Relaxed structures from a DFT study of Cr on Ga's site at the As core of the 30° Shockley partial in GaAs (F-43m)

They can include metastable forms and reference structures, such as a clean host or a free molecule. Learned potentials proposed many of the starting structures, and made any amorphous part.

The defect in the dipole's cell (As288CrGa287, charge +1, net moment 3.5 μB), relaxed in r2SCAN:
576
Lattice="21.4436 -19.6645 0.9696 20.3312 19.6645 -0.8532 0 0 16.0337" pbc="T T T"
As 12.493 9.401 -0.371
Ga 28.72 10.22 -0.281
As 17.186 6.124 -0.195
As 24.149 6.121 -0.155
Ga 19.508 6.935 -0.159
Ga 26.455 6.934 -0.205
As 19.484 9.391 -0.17
As 26.423 9.385 -0.208
Ga 14.827 10.21 -0.242
Ga 21.801 10.204 -0.161
As 14.854 12.673 -0.211
Ga 24.216 3.668 -0.101
As 21.804 12.661 -0.123
Ga 17.185 13.485 -0.137
Ga 24.114 13.477 -0.147
As 24.137 15.932 -0.067
As 17.252 15.943 -0.047
Ga 19.582 16.778 -0.02
As 12.881 -0.514 0.128
Ga 26.862 -2.86 0.233
Ga 12.983 -2.953 0.322
As 31.643 -3.588 0.392
Ga 10.721 -6.309 0.484
Ga 31.624 -6.07 0.49
As 10.745 -3.902 0.511
As 8.386 -7.012 0.606
Ga 6.1 -2.899 0.737
Ga 33.999 -2.811 0.859
As 6.141 -0.427 0.891
Ga 3.902 0.447 0.976
As 41.226 -0.422 1.102
Ga 38.935 0.413 1.165
As 4.22 2.887 1.203
As 34.164 -0.368 1.285
Ga 6.584 3.685 1.264
As 6.639 6.142 1.362
Ga 34.489 3.748 1.508
As 34.527 6.189 1.542
Ga 8.99 6.911 1.535
Ga 11.328 10.249 1.607
As 11.417 2.778 1.657
As 32.191 2.992 1.678
As 13.682 6.119 1.706
Ga 29.908 6.993 1.676
As 29.89 9.432 1.7
Ga 13.728 3.659 1.774
As 27.621 6.132 1.791
Ga 16.009 6.938 1.794
Ga 22.987 6.932 1.849
As 15.997 9.397 1.776
As 22.956 9.385 1.84
Ga 18.322 10.209 1.831
Ga 25.266 10.196 1.806
As 25.257 12.647 1.84
As 9.556 -0.65 1.903
As 18.42 2.854 1.894
As 25.381 2.854 1.907
Ga 20.736 3.666 1.91
Ga 27.68 3.676 1.85
As 20.673 6.12 1.854
As 18.338 12.668 1.871
Ga 20.657 13.486 1.891
As 23.217 -0.42 2.04
As 30.044 -0.411 1.953
Ga 18.549 0.405 2.047
Ga 25.519 0.401 2.005
As 20.709 15.943 1.979
Ga 23.024 16.775 1.964
As 16.242 -0.42 2.08
Ga 11.755 0.364 2.099
As 18.73 -16.787 2.212
Ga 21.042 -15.955 2.175
As 21.043 -3.685 2.186
Ga 16.404 -2.87 2.214
Ga 23.356 -2.872 2.187
As 21.108 -13.5 2.253
Ga 16.499 -12.668 2.316
Ga 23.429 -12.683 2.259
As 16.503 -10.218 2.34
As 23.451 -10.226 2.288
Ga 18.812 -9.405 2.293
Ga 25.777 -9.414 2.328
As 18.79 -6.952 2.275
As 25.769 -6.957 2.302
Ga 21.102 -6.138 2.256
As 14.121 -3.723 2.333
As 28.053 -3.681 2.28
Ga 30.373 -2.824 2.319
Ga 14.156 -6.173 2.365
Ga 28.095 -6.137 2.373
Ga 32.17 0.652 2.381
As 30.453 -10.271 2.47
Ga 11.875 -9.445 2.475
As 11.86 -7.003 2.507
As 32.793 -6.938 2.529
Ga 9.551 -3.043 2.463
Ga 7.227 -6.211 2.627
As 7.24 -3.77 2.688
Ga 35.134 -6.153 2.751
As 35.191 -3.694 2.842
Ga 7.473 0.41 2.8
Ga 37.545 -2.891 2.935
As 2.832 -0.423 2.985
Ga 0.548 0.422 3.04
As 37.791 -0.437 3.151
Ga 35.507 0.366 3.252
As 7.788 2.828 3.261
As 35.617 2.856 3.465
Ga 10.168 3.577 3.583
As 10.164 6.064 3.578
Ga 33.379 6.988 3.567
As 12.493 9.402 3.639
Ga 31.085 3.845 3.693
As 31.051 6.259 3.684
Ga 12.491 6.926 3.684
Ga 28.735 10.219 3.725
As 14.921 2.849 3.825
As 28.842 2.859 3.842
As 17.186 6.123 3.815
Ga 26.463 6.945 3.801
As 19.487 9.392 3.838
As 26.43 9.396 3.799
Ga 14.824 10.217 3.768
Ga 21.804 10.207 3.848
As 14.846 12.681 3.8
As 21.913 2.853 3.924
Ga 17.246 3.668 3.881
Ga 24.217 3.668 3.904
As 24.156 6.122 3.85
Ga 19.507 6.936 3.851
As 21.814 12.666 3.884
Ga 17.177 13.487 3.877
Ga 24.127 13.484 3.861
As 24.177 15.944 3.938
As 19.754 -0.417 4.044
Ga 22.053 0.401 4.03
Ga 28.914 0.378 3.977
As 17.234 15.945 3.974
Ga 19.561 16.775 3.995
As 26.628 -0.424 4.051
Ga 15.059 0.405 4.076
As 22.184 -16.781 4.174
Ga 17.577 -15.961 4.232
Ga 24.513 -15.95 4.183
As 17.577 -3.69 4.215
As 24.531 -3.691 4.215
Ga 19.878 -2.869 4.18
Ga 26.85 -2.868 4.249
As 12.744 -0.445 4.212
As 17.64 -13.502 4.305
As 24.586 -13.495 4.267
Ga 19.951 -12.682 4.266
Ga 26.92 -12.684 4.326
As 19.966 -10.225 4.295
As 26.952 -10.223 4.345
Ga 22.284 -9.41 4.289
As 22.267 -6.955 4.269
Ga 17.632 -6.143 4.281
Ga 24.588 -6.145 4.291
Ga 12.943 -2.892 4.319
As 13.05 -10.242 4.447
Ga 15.351 -9.417 4.36
Ga 29.289 -9.414 4.447
As 15.33 -6.97 4.353
As 29.301 -6.938 4.4
As 31.66 -3.585 4.396
Ga 10.675 -6.157 4.508
Ga 31.63 -6.069 4.494
As 10.645 -3.684 4.538
As 8.384 -6.999 4.614
Ga 6.165 -2.908 4.738
Ga 34.04 -2.848 4.852
As 6.394 -0.442 4.853
Ga 32.254 0.647 4.865
Ga 4.079 0.42 4.954
As 41.155 -0.424 5.135
Ga 38.866 0.416 5.208
As 4.246 2.877 5.203
As 34.38 -0.434 5.281
Ga 6.595 3.682 5.259
As 6.646 6.142 5.361
Ga 34.51 3.753 5.488
Ga 8.987 6.93 5.541
As 32.228 2.973 5.643
As 34.535 6.194 5.553
Ga 11.328 10.255 5.614
As 11.383 2.785 5.691
As 13.675 6.113 5.72
Ga 29.903 7.003 5.715
As 29.89 9.439 5.721
Ga 13.721 3.649 5.795
Ga 27.671 3.682 5.828
As 27.617 6.137 5.8
Ga 16.007 6.935 5.803
As 15.996 9.395 5.782
As 22.959 9.387 5.848
Ga 18.322 10.207 5.839
Ga 25.269 10.196 5.815
As 30.242 -0.354 5.948
As 18.438 2.858 5.902
As 25.374 2.854 5.915
Ga 20.748 3.671 5.919
As 20.68 6.124 5.861
Ga 22.993 6.934 5.854
As 25.257 12.647 5.853
As 18.342 12.665 5.875
Ga 20.661 13.486 5.895
As 16.312 -0.422 6.044
Ga 18.599 0.409 6.03
Ga 25.482 0.4 6.041
As 20.717 15.944 5.977
Ga 23.032 16.781 5.958
As 23.191 -0.423 6.063
As 18.716 -16.785 6.225
Ga 21.031 -15.953 6.188
As 21.04 -3.685 6.2
Ga 16.414 -2.874 6.21
Ga 23.352 -2.873 6.199
As 21.103 -13.498 6.263
Ga 16.504 -12.665 6.325
Ga 23.423 -12.674 6.269
As 23.452 -10.219 6.296
Ga 18.814 -9.404 6.305
Ga 25.779 -9.405 6.338
As 18.788 -6.951 6.29
As 25.777 -6.947 6.31
Ga 21.101 -6.139 6.268
As 14.125 -3.714 6.3
As 28.076 -3.661 6.283
Ga 30.402 -2.787 6.316
Ga 11.626 0.387 6.266
As 16.505 -10.215 6.359
Ga 14.164 -6.165 6.358
Ga 28.107 -6.123 6.377
As 30.452 -10.259 6.479
Ga 11.878 -9.448 6.454
As 11.869 -7.009 6.456
As 32.79 -6.933 6.539
Ga 7.229 -6.215 6.643
As 7.227 -3.774 6.73
Ga 9.525 -3.009 6.65
Ga 35.129 -6.149 6.771
As 35.176 -3.689 6.878
As 2.869 -0.416 6.93
Ga 37.525 -2.879 6.956
Ga 0.581 0.423 7.001
Ga 7.353 0.437 6.966
As 37.708 -0.418 7.207
As 9.521 -0.612 7.264
Ga 35.41 0.442 7.341
As 7.757 2.859 7.284
As 35.6 2.901 7.486
Ga 10.149 3.611 7.606
As 10.154 6.089 7.587
Ga 33.372 6.995 7.576
As 12.494 9.41 7.645
Ga 31.086 3.728 7.679
As 31.071 6.181 7.684
Ga 12.489 6.937 7.693
Ga 28.724 10.225 7.736
As 14.951 2.856 7.83
As 28.814 2.884 7.841
As 17.196 6.136 7.822
Ga 26.458 6.937 7.812
As 19.489 9.397 7.847
As 26.427 9.389 7.809
Ga 14.829 10.216 7.775
As 14.856 12.677 7.806
Ga 28.999 0.438 7.912
As 21.915 2.853 7.937
Ga 17.263 3.684 7.885
Ga 24.219 3.671 7.915
As 24.152 6.123 7.861
Ga 19.516 6.943 7.858
Ga 21.805 10.208 7.856
As 21.807 12.664 7.894
Ga 17.186 13.488 7.88
Ga 24.117 13.479 7.87
As 24.141 15.935 7.948
As 26.698 -0.411 8.029
Ga 15.222 0.418 8.047
As 17.253 15.945 7.971
Ga 19.583 16.779 7.999
As 12.978 -0.453 8.139
As 19.735 -0.414 8.068
Ga 22.034 0.4 8.053
As 22.191 -16.781 8.174
Ga 17.578 -15.958 8.249
Ga 24.52 -15.951 8.181
As 17.564 -3.685 8.228
As 24.542 -3.683 8.221
Ga 19.869 -2.866 8.192
Ga 26.863 -2.86 8.249
As 17.641 -13.5 8.317
As 24.588 -13.496 8.267
Ga 19.952 -12.68 8.277
Ga 26.922 -12.69 8.328
As 19.971 -10.224 8.304
Ga 22.288 -9.407 8.299
As 22.274 -6.952 8.278
Ga 17.622 -6.138 8.293
Ga 24.595 -6.139 8.299
Ga 12.992 -2.911 8.316
As 26.952 -10.227 8.352
Ga 15.337 -9.406 8.372
As 15.312 -6.952 8.368
As 29.295 -6.934 8.411
As 31.643 -3.586 8.408
As 13.029 -10.219 8.461
Ga 29.284 -9.407 8.455
Ga 10.732 -6.299 8.502
Ga 31.624 -6.068 8.505
As 10.761 -3.89 8.519
As 8.395 -7.005 8.622
Ga 6.105 -2.897 8.75
Ga 33.999 -2.81 8.875
As 6.151 -0.424 8.899
Ga 3.911 0.447 8.995
As 41.226 -0.422 9.124
Ga 38.936 0.413 9.184
As 4.22 2.89 9.219
As 34.164 -0.368 9.302
Ga 6.581 3.692 9.28
As 6.636 6.15 9.378
Ga 34.49 3.747 9.526
As 34.528 6.189 9.561
Ga 8.979 6.943 9.551
Ga 11.329 10.257 9.623
As 11.43 2.823 9.665
As 32.191 2.992 9.696
As 13.691 6.139 9.721
Ga 29.91 6.999 9.694
As 29.893 9.439 9.718
As 9.607 -0.606 9.793
Ga 13.747 3.683 9.79
As 27.623 6.136 9.809
Ga 16.019 6.95 9.81
As 16.002 9.407 9.793
Ga 18.327 10.216 9.848
Ga 25.273 10.205 9.822
As 18.437 2.862 9.914
As 25.383 2.856 9.924
Ga 20.748 3.675 9.929
Ga 27.681 3.679 9.868
As 20.681 6.128 9.871
Ga 22.994 6.939 9.866
As 22.963 9.393 9.857
As 18.341 12.673 9.888
As 25.267 12.657 9.856
Ga 20.661 13.489 9.908
As 30.043 -0.41 9.97
Ga 25.521 0.402 10.023
As 20.714 15.946 9.996
Ga 23.03 16.778 9.98
As 16.304 -0.412 10.096
As 23.219 -0.418 10.06
Ga 11.803 0.415 10.074
Ga 18.593 0.414 10.069
As 18.73 -16.788 10.229
Ga 21.041 -15.955 10.193
As 21.045 -3.683 10.205
Ga 16.412 -2.864 10.232
Ga 23.358 -2.87 10.205
As 21.108 -13.5 10.271
Ga 16.5 -12.668 10.334
Ga 23.429 -12.681 10.278
As 23.452 -10.225 10.306
Ga 18.814 -9.404 10.311
Ga 25.777 -9.412 10.346
As 18.792 -6.951 10.294
As 25.769 -6.955 10.32
Ga 21.104 -6.137 10.274
As 14.113 -3.68 10.346
As 28.053 -3.68 10.297
Ga 30.374 -2.823 10.335
As 16.505 -10.217 10.36
Ga 14.153 -6.14 10.385
Ga 28.095 -6.136 10.39
Ga 9.565 -2.99 10.45
Ga 32.17 0.652 10.398
As 30.449 -10.248 10.487
Ga 11.876 -9.431 10.496
As 11.861 -6.985 10.532
As 32.794 -6.932 10.546
Ga 7.238 -6.195 10.64
As 7.259 -3.75 10.699
Ga 35.135 -6.15 10.768
Ga 7.514 0.425 10.78
As 35.191 -3.691 10.859
Ga 37.546 -2.89 10.952
As 2.843 -0.422 11.004
Ga 0.556 0.423 11.06
As 37.791 -0.436 11.169
Ga 35.506 0.366 11.269
As 7.803 2.843 11.267
As 35.617 2.855 11.483
Ga 10.178 3.621 11.584
As 10.162 6.097 11.582
Ga 33.38 6.991 11.584
Ga 31.085 3.846 11.71
As 31.051 6.261 11.701
Ga 12.493 6.938 11.699
As 12.496 9.412 11.655
Ga 28.74 10.233 11.742
As 14.938 2.868 11.835
As 17.194 6.135 11.831
Ga 26.466 6.951 11.818
As 26.435 9.404 11.816
Ga 14.827 10.222 11.785
As 14.848 12.685 11.818
As 21.916 2.856 11.945
As 28.842 2.86 11.86
Ga 17.259 3.683 11.898
Ga 24.22 3.672 11.923
As 24.16 6.127 11.868
Ga 19.514 6.944 11.868
As 19.491 9.399 11.855
Ga 21.809 10.213 11.865
As 21.819 12.671 11.901
Ga 17.179 13.489 11.894
Ga 24.133 13.491 11.877
Ga 28.914 0.379 11.995
As 17.236 15.946 11.991
As 24.188 15.951 11.953
Ga 19.564 16.776 12.012
As 19.763 -0.415 12.075
As 26.628 -0.423 12.071
Ga 15.095 0.425 12.056
Ga 22.059 0.404 12.055
As 22.185 -16.78 12.191
Ga 17.578 -15.962 12.25
Ga 24.515 -15.95 12.2
As 17.578 -3.687 12.235
As 24.532 -3.691 12.233
Ga 19.879 -2.867 12.199
As 12.774 -0.344 12.203
As 17.641 -13.503 12.322
As 24.587 -13.495 12.285
Ga 19.952 -12.681 12.283
Ga 26.92 -12.683 12.345
As 19.968 -10.225 12.312
Ga 22.285 -9.409 12.306
As 22.268 -6.954 12.287
Ga 17.633 -6.139 12.299
Ga 24.589 -6.144 12.309
Ga 26.851 -2.868 12.267
Ga 12.938 -2.813 12.337
As 26.952 -10.222 12.364
Ga 15.35 -9.408 12.374
As 15.328 -6.959 12.365
As 29.3 -6.934 12.42
As 31.66 -3.584 12.414
As 13.05 -10.237 12.464
Ga 29.287 -9.408 12.47
Ga 10.674 -6.11 12.524
Ga 31.63 -6.068 12.513
As 8.39 -6.981 12.631
As 10.639 -3.619 12.555
Ga 6.177 -2.897 12.75
Ga 34.039 -2.848 12.869
As 6.441 -0.436 12.857
Ga 32.254 0.647 12.882
Ga 4.108 0.418 12.967
As 41.157 -0.423 13.151
Ga 38.867 0.416 13.225
As 4.253 2.876 13.216
As 34.379 -0.434 13.298
Ga 6.602 3.677 13.271
As 6.65 6.139 13.377
Ga 34.51 3.753 13.504
As 11.369 2.744 13.625
As 34.536 6.193 13.568
Ga 8.992 6.925 13.562
Ga 11.329 10.254 13.634
As 32.228 2.972 13.659
As 13.672 6.108 13.731
Ga 29.904 7.005 13.731
As 29.89 9.443 13.737
Ga 13.696 3.639 13.793
Ga 27.671 3.683 13.846
As 27.617 6.139 13.816
Ga 16.004 6.931 13.818
As 15.995 9.392 13.799
Ga 25.271 10.201 13.832
As 18.434 2.858 13.921
As 25.375 2.855 13.934
Ga 20.746 3.671 13.937
As 20.68 6.124 13.878
Ga 22.993 6.936 13.871
As 22.961 9.39 13.865
Ga 18.322 10.206 13.856
As 18.342 12.664 13.892
As 25.261 12.654 13.87
Ga 20.662 13.486 13.912
As 30.242 -0.354 13.965
As 20.72 15.944 13.993
Ga 23.037 16.781 13.973
As 16.287 -0.418 14.061
As 23.191 -0.422 14.087
Ga 18.581 0.408 14.053
Ga 25.483 0.401 14.061
As 18.717 -16.785 14.242
Ga 21.033 -15.953 14.205
As 21.04 -3.685 14.219
Ga 16.405 -2.869 14.225
Ga 23.352 -2.873 14.218
As 21.104 -13.498 14.281
Ga 16.505 -12.664 14.34
Ga 23.424 -12.675 14.287
As 23.453 -10.219 14.314
Ga 18.814 -9.403 14.322
As 18.789 -6.95 14.307
As 25.777 -6.947 14.328
Ga 21.101 -6.138 14.285
As 14.111 -3.698 14.311
As 28.077 -3.661 14.302
Ga 30.402 -2.787 14.334
Cr 11.537 0.333 14.253
As 16.505 -10.215 14.37
Ga 25.78 -9.406 14.357
Ga 14.158 -6.152 14.367
Ga 28.107 -6.123 14.397
As 30.453 -10.261 14.499
Ga 11.876 -9.439 14.467
As 11.863 -6.995 14.467
As 32.79 -6.934 14.558
Ga 7.234 -6.203 14.66
As 7.232 -3.758 14.75
Ga 9.523 -2.957 14.691
Ga 35.129 -6.15 14.789
As 35.176 -3.689 14.895
As 2.878 -0.416 14.939
Ga 37.525 -2.879 14.973
Ga 0.587 0.423 15.014
Ga 7.363 0.425 15.001
As 37.707 -0.418 15.223
As 7.754 2.848 15.298
As 9.546 -0.575 15.441
Ga 35.41 0.442 15.357
As 35.6 2.901 15.502
Ga 10.165 3.549 15.589
As 10.162 6.05 15.596
Ga 33.372 6.995 15.589
Ga 31.087 3.727 15.695
As 31.07 6.18 15.699
Ga 12.485 6.924 15.708
As 14.92 2.839 15.837
Ga 29 0.438 15.929
As 28.814 2.883 15.857
Ga 17.238 3.669 15.898
As 26.7 -0.411 16.047
Ga 15.132 0.391 16.048
As 21.91 2.851 15.955
As 19.719 -0.416 16.089
Ga 22.022 0.399 16.073
As 22.195 -16.781 16.19
Ga 24.525 -15.953 16.196
As 17.558 -3.684 16.242
As 24.542 -3.684 16.239
Ga 19.864 -2.867 16.208
Ga 17.578 -15.957 16.265
As 17.64 -13.5 16.332
As 24.59 -13.498 16.284
Ga 19.951 -12.68 16.294
Ga 26.926 -12.695 16.345
As 19.971 -10.224 16.321
Ga 22.287 -9.407 16.316
As 22.273 -6.952 16.294
Ga 17.619 -6.138 16.308
Ga 24.594 -6.139 16.316
As 26.954 -10.231 16.37
Ga 15.338 -9.409 16.382
As 15.311 -6.956 16.373
As 29.296 -6.939 16.43
As 13.029 -10.22 16.471
Ga 29.287 -9.414 16.476
